Relaxed structures: Imma BaAg2(011) on P63/mmc AuSn(10-11)

4 cells of BaAg2(011) on 4 of AuSn(10-11), with [3-11] along [01-1-1]; the film is strained by +3.5% and −1.5% in the plane and −1.0% along its normal. The learned potential PET-MAD placed the film on the substrate, for up to three pairs of terminations. DFT then relaxed up to 6 Å on each side of the interface, with the rest of the substrate held and the rest of the film rigid, and the same atoms of each slab alone.

The interface (32 Ag, 32 Au, 16 Ba and 32 Sn atoms), relaxed in r2SCAN+rVV10:
112
Lattice="-6.5014 6.7296 0 -10.8357 -6.7296 0 0 0 35.84" pbc="T T F"
Sn -15.167 1.294 7.066
Sn -10.832 1.294 7.066
Sn -6.498 1.294 7.066
Sn -2.164 1.294 7.066
Au -10.827 -3.554 7.373
Au -6.492 -3.554 7.373
Sn -12.993 -1.921 7.444
Sn -8.659 -1.921 7.444
Sn -4.325 -1.921 7.444
Au -8.659 3.176 7.373
Au -4.325 3.176 7.373
Sn -6.492 4.809 7.444
Au -10.835 -6.159 8.791
Au -13.002 0.571 8.791
Au -8.668 0.571 8.791
Au -4.334 0.571 8.791
Sn -10.833 -3.669 10.171
Sn -6.499 -3.669 10.171
Sn -8.666 3.061 10.171
Sn -4.332 3.061 10.171
Au -13.001 -1.832 10.354
Au -8.667 -1.832 10.354
Au -4.333 -1.832 10.354
Au -6.5 4.897 10.354
Sn -15.168 0.035 10.565
Sn -10.833 0.035 10.565
Sn -6.499 0.035 10.565
Sn -2.165 0.035 10.565
Au -13.003 -4.187 11.939
Au -8.669 -4.187 11.939
Au -10.836 2.542 11.939
Au -6.501 2.542 11.939
Sn -8.802 -1.658 13.239
Sn -4.295 -1.587 13.218
Sn -6.415 5.11 13.212
Sn -12.923 -1.639 13.269
Au -15.175 0.23 13.481
Au -6.49 0.212 13.469
Au -2.11 0.28 13.589
Sn -13.013 2.028 13.637
Au -10.838 0.251 13.677
Sn -4.319 2.074 13.679
Sn -10.837 -4.579 13.822
Sn -8.68 2.011 13.772
Au -6.634 -2.158 14.911
Au -8.522 4.509 14.874
Au -15.04 -2.144 15.031
Au -10.899 -2.144 15.254
Sn -6.648 0.523 16.239
Sn -15.306 0.453 16.268
Sn -10.756 3.816 16.283
Au -13.036 2.139 16.424
Sn -2.093 0.426 16.465
Au -4.34 2.09 16.515
Sn -10.87 0.389 16.568
Sn -6.435 3.998 16.681
Sn -8.638 -2.829 16.842
Au -10.886 -4.528 16.914
Sn -13.155 -2.751 17.055
Au -8.744 2.036 17.178
Au -4.521 -0.571 17.709
Au -13.31 -0.045 18.134
Au -8.539 4.814 18.171
Au -7.3 -1.034 18.427
Ba -16.894 0.008 19.419
Ba -10.743 -1.741 19.494
Ag -8.272 -3.927 19.641
Ba -5.62 1.895 19.583
Ba -11.496 3.255 19.569
Ag -14.188 -2.152 19.801
Ag -8.838 1.095 19.853
Ag -3.084 -0.356 20.157
Ag -12.965 -4.519 20.723
Ag -13.551 0.502 20.818
Ag -8.182 3.844 20.774
Ag -7.646 -1.279 21.061
Ag -10.302 -4.205 21.831
Ag -10.89 0.806 21.906
Ag -5.482 4.271 21.876
Ag -5.065 -0.846 22.015
Ag -4.191 1.816 22.826
Ag -15.573 0.154 22.873
Ag -10.178 3.514 22.883
Ba -13.049 -2.082 23.02
Ag -9.668 -1.571 22.974
Ba -7.092 -3.799 23.094
Ba -1.628 -0.352 23.067
Ba -7.632 1.356 23.074
Ba -10.38 -4.212 25.37
Ba -4.963 -0.848 25.37
Ba -10.922 0.835 25.37
Ba -5.504 4.2 25.37
Ag -8.348 -1.366 25.507
Ag -14.308 0.317 25.507
Ag -2.93 1.999 25.507
Ag -8.89 3.681 25.507
Ag -7.064 -3.761 26.467
Ag -13.023 -2.079 26.467
Ag -1.646 -0.396 26.467
Ag -7.605 1.286 26.467
Ag -10.513 -1.68 27.752
Ag -16.473 0.002 27.752
Ag -5.096 1.684 27.752
Ag -11.055 3.367 27.752
Ag -9.198 -4.076 28.379
Ag -3.78 -0.711 28.379
Ag -9.74 0.971 28.379
Ag -4.322 4.336 28.379
Ba -12.616 -4.599 28.797
Ba -7.198 -1.234 28.797
Ba -13.158 0.449 28.797
Ba -7.74 3.813 28.797

The strained slab of Imma BaAg2(011) alone (32 Ag and 16 Ba atoms), relaxed in r2SCAN+rVV10:
48
Lattice="-6.5014 6.7296 0 -10.8357 -6.7296 0 0 0 22.4" pbc="T T F"
Ba -10.865 -1.68 6.638
Ba -16.825 0.003 6.638
Ba -5.447 1.685 6.638
Ba -11.407 3.368 6.638
Ag -8.327 -3.899 7.005
Ag -14.286 -2.216 7.005
Ag -2.909 -0.534 7.005
Ag -8.868 1.148 7.005
Ag -7.54 -1.247 7.652
Ag -13.499 0.436 7.652
Ag -2.122 2.118 7.652
Ag -8.082 3.8 7.652
Ag -10.451 -4.197 8.927
Ag -5.033 -0.832 8.927
Ag -10.992 0.85 8.927
Ag -5.575 4.215 8.927
Ag -9.682 -1.546 9.897
Ag -15.642 0.136 9.897
Ag -4.265 1.818 9.897
Ag -10.224 3.501 9.897
Ba -7.134 -3.747 10.025
Ba -13.093 -2.064 10.025
Ba -1.716 -0.382 10.025
Ba -7.676 1.3 10.025
Ba -10.379 -4.217 12.352
Ba -4.961 -0.853 12.352
Ba -10.921 0.83 12.352
Ba -5.503 4.195 12.352
Ag -8.347 -1.371 12.489
Ag -14.306 0.312 12.489
Ag -2.929 1.994 12.489
Ag -8.889 3.676 12.489
Ag -7.062 -3.766 13.449
Ag -13.022 -2.084 13.449
Ag -1.644 -0.401 13.449
Ag -7.604 1.281 13.449
Ag -10.512 -1.685 14.734
Ag -16.471 -0.003 14.734
Ag -5.094 1.68 14.734
Ag -11.053 3.362 14.734
Ag -9.197 -4.081 15.361
Ag -3.779 -0.716 15.361
Ag -9.738 0.966 15.361
Ag -4.32 4.331 15.361
Ba -12.614 -4.603 15.779
Ba -7.196 -1.239 15.779
Ba -13.156 0.444 15.779
Ba -7.738 3.809 15.779

The interface (32 Ag, 32 Au, 16 Ba and 32 Sn atoms), relaxed in r2SCAN+rVV10:
112
Lattice="-6.5014 6.7296 0 -10.8357 -6.7296 0 0 0 35.84" pbc="T T F"
Au -15.172 -1.304 6.846
Au -10.838 -1.304 6.846
Au -6.504 -1.304 6.846
Au -2.169 -1.304 6.846
Sn -15.17 1.193 7.639
Sn -10.836 1.193 7.639
Sn -6.502 1.193 7.639
Sn -2.167 1.193 7.639
Au -10.835 -3.858 7.954
Au -6.501 -3.858 7.954
Au -8.668 2.871 7.954
Au -4.334 2.871 7.954
Sn -13.004 -2.074 8.289
Sn -8.67 -2.074 8.289
Sn -4.336 -2.074 8.289
Sn -6.503 4.655 8.289
Au -10.84 -6.189 9.542
Au -13.007 0.54 9.542
Au -8.672 0.54 9.542
Au -4.338 0.54 9.542
Sn -10.835 -3.682 10.87
Sn -6.5 -3.682 10.87
Sn -8.668 3.048 10.87
Sn -4.333 3.048 10.87
Au -13.003 -1.841 11.087
Au -8.668 -1.841 11.087
Au -4.334 -1.841 11.087
Au -6.501 4.888 11.087
Sn -15.171 0.018 11.32
Sn -10.837 0.018 11.32
Sn -6.503 0.018 11.32
Sn -2.168 0.018 11.32
Au -13.003 -4.187 12.643
Au -8.669 -4.187 12.643
Au -10.836 2.542 12.643
Au -6.501 2.542 12.643
Sn -4.258 -1.665 13.994
Sn -12.918 -1.616 13.954
Sn -8.641 -1.649 13.982
Sn -6.533 5.057 13.971
Au -15.166 0.212 14.129
Au -6.497 0.21 14.203
Au -2.122 0.188 14.34
Au -10.78 0.282 14.327
Sn -4.312 2.017 14.348
Sn -10.855 -4.667 14.434
Sn -12.995 2.077 14.43
Sn -8.648 2.091 14.486
Au -15.135 -2.16 15.606
Au -6.486 -2.157 15.758
Au -10.77 -2.118 15.763
Au -8.627 4.474 15.92
Sn -15.131 0.477 16.867
Sn -6.097 0.34 17.005
Au -4.02 2.128 17.13
Au -10.927 -4.647 17.236
Sn -2.116 0.179 17.281
Sn -10.623 0.489 17.299
Au -12.871 2.055 17.296
Sn -8.646 -2.978 17.424
Sn -12.979 -2.53 17.387
Au -8.311 1.954 17.381
Sn -4.41 -2.597 17.533
Sn -6.195 4.077 17.533
Ag -17.064 -0.056 19.088
Ag -10.94 -1.707 19.175
Ag -5.697 1.82 19.464
Ag -5.665 -3.484 19.924
Ba -7.784 -0.831 19.891
Ba -13.705 0.188 19.947
Ag -9.762 -4.127 20
Ba -8.51 3.896 20.032
Ag -4.516 -0.667 20.078
Ba -2.314 2.155 20.135
Ag -10.553 0.945 20.342
Ag -5.207 4.394 20.382
Ag -7.834 -3.75 22.006
Ag -2.723 -0.429 22.289
Ag -8.653 1.307 22.345
Ag -14.113 -2.158 22.363
Ba -10.702 -1.695 22.868
Ba -16.691 0.125 22.921
Ba -5.347 1.711 22.986
Ba -11.236 3.442 23.137
Ag -7.391 -1.139 23.313
Ag -13.305 0.562 23.315
Ag -7.879 3.955 23.336
Ag -12.847 -4.513 23.425
Ba -7.932 -3.751 25.609
Ba -13.892 -2.069 25.609
Ba -2.514 -0.387 25.609
Ba -8.474 1.296 25.609
Ag -11.318 -4.269 25.746
Ag -5.9 -0.905 25.746
Ag -11.86 0.778 25.746
Ag -6.442 4.143 25.746
Ag -10.575 -1.618 26.706
Ag -16.534 0.065 26.706
Ag -5.157 1.747 26.706
Ag -11.117 3.43 26.706
Ag -8.065 -1.219 27.991
Ag -14.024 0.463 27.991
Ag -2.647 2.146 27.991
Ag -8.607 3.828 27.991
Ag -6.75 -3.615 28.618
Ag -12.709 -1.933 28.618
Ag -1.332 -0.25 28.618
Ag -7.291 1.432 28.618
Ba -10.167 -4.137 29.035
Ba -4.75 -0.773 29.035
Ba -10.709 0.91 29.035
Ba -5.291 4.275 29.035
